Relaxed crystal structures

Li4Cr2Ti3V3O16 (Cm), relaxed in r2SCAN+U:
{"group": "Cm", "cell": {"a": 10.164, "b": 5.811, "c": 9.455, "beta": 90.09}, "sites": [["Li", "2a", 0, 0, 0], ["Li", "2a", 0.0052, 0, 0.5038], ["Li", "2a", 0.3321, 0, 0.6034], ["Li", "2a", 0.6675, 0, 0.1042], ["Cr", "2a", 0.3326, 0, 0.0118], ["Cr", "2a", 0.6651, 0, 0.513], ["Ti", "2a", 0.8314, 0, 0.7753], ["Ti", "4b", 0.4136, 0.2473, 0.2825], ["V", "2a", 0.1696, 0, 0.2879], ["V", "4b", 0.0827, 0.2636, 0.7902], ["O", "2a", 0.163, 0, 0.8926], ["O", "2a", 0.3431, 0, 0.3971], ["O", "2a", 0.4796, 0, 0.1572], ["O", "2a", 0.52, 0, 0.6588], ["O", "2a", 0.6767, 0, 0.9], ["O", "2a", 0.8364, 0, 0.3967], ["O", "2a", 0.9958, 0, 0.1847], ["O", "2a", 0.9998, 0, 0.6883], ["O", "4b", 0.0821, 0.248, 0.3944], ["O", "4b", 0.2405, 0.2802, 0.6577], ["O", "4b", 0.2625, 0.2228, 0.1574], ["O", "4b", 0.419, 0.249, 0.8942]]}

HfV2O6 (C2/m), relaxed in r2SCAN+U:
{"group": "C2/m", "cell": {"a": 10.33, "b": 3.385, "c": 7.069, "beta": 97.7}, "sites": [["Hf", "2a", 0, 0, 0], ["V", "4i", 0.2534, 0, 0.677], ["O", "4i", 0.1188, 0, 0.7857], ["O", "4i", 0.1926, 0, 0.4003], ["O", "4i", 0.397, 0, 0.8784]]}

HfV2O6 (Pbcn), relaxed in r2SCAN+U:
{"group": "Pbcn", "cell": {"a": 14, "b": 5.256, "c": 4.99}, "sites": [["Hf", "4c", 0, 0.2218, 0.25], ["V", "8d", 0.1692, 0.3232, 0.8125], ["O", "8d", 0.0874, 0.4313, 0.537], ["O", "8d", 0.0809, 0.0841, 0.9312], ["O", "8d", 0.2625, 0.1409, 0.6757]]}

Li4Cr2Ti3V3O16 (P1), relaxed in r2SCAN+U:
{"group": "P1", "cell": {"a": 5.865, "b": 5.894, "c": 8.346, "alpha": 90.03, "beta": 89.42, "gamma": 90.81}, "sites": [["Li", "1a", 0, 0.75, 0.125], ["Li", "1a", 0.4982, 0.7481, 0.3733], ["Li", "1a", 0.4995, 0.2504, 0.6276], ["Li", "1a", 0.0026, 0.2515, 0.878], ["Cr", "1a", 0.499, 0.0003, 0.0001], ["Ti", "1a", 0.4987, 0.5027, 0.0015], ["Cr", "1a", 0.2505, 0.2484, 0.2498], ["Ti", "1a", 0.7529, 0.2382, 0.2469], ["V", "1a", -0.0056, -0.0037, 0.5022], ["Ti", "1a", 0.0039, 0.4968, 0.502], ["V", "1a", 0.2551, 0.7498, 0.7518], ["V", "1a", 0.7537, 0.7615, 0.7514], ["O", "1a", -0.0006, 0.4751, 0.2657], ["O", "1a", -0.0055, 0.0253, 0.2571], ["O", "1a", 0.2752, 0.7421, 0.9894], ["O", "1a", 0.7255, 0.7511, 0.9887], ["O", "1a", 0.5032, 0.9764, 0.7617], ["O", "1a", 0.5199, 0.5238, 0.7657], ["O", "1a", 0.7716, 0.2489, 0.4869], ["O", "1a", 0.2209, 0.2518, 0.4902], ["O", "1a", 0.0003, 0.5228, 0.7355], ["O", "1a", -0.0144, 0.9722, 0.7481], ["O", "1a", 0.2777, 0.2531, 0.0116], ["O", "1a", 0.7291, 0.2541, 0.0146], ["O", "1a", 0.5009, 0.0245, 0.2391], ["O", "1a", 0.5068, 0.4751, 0.2362], ["O", "1a", 0.2228, 0.7487, 0.5125], ["O", "1a", 0.7718, 0.7436, 0.5134]]}
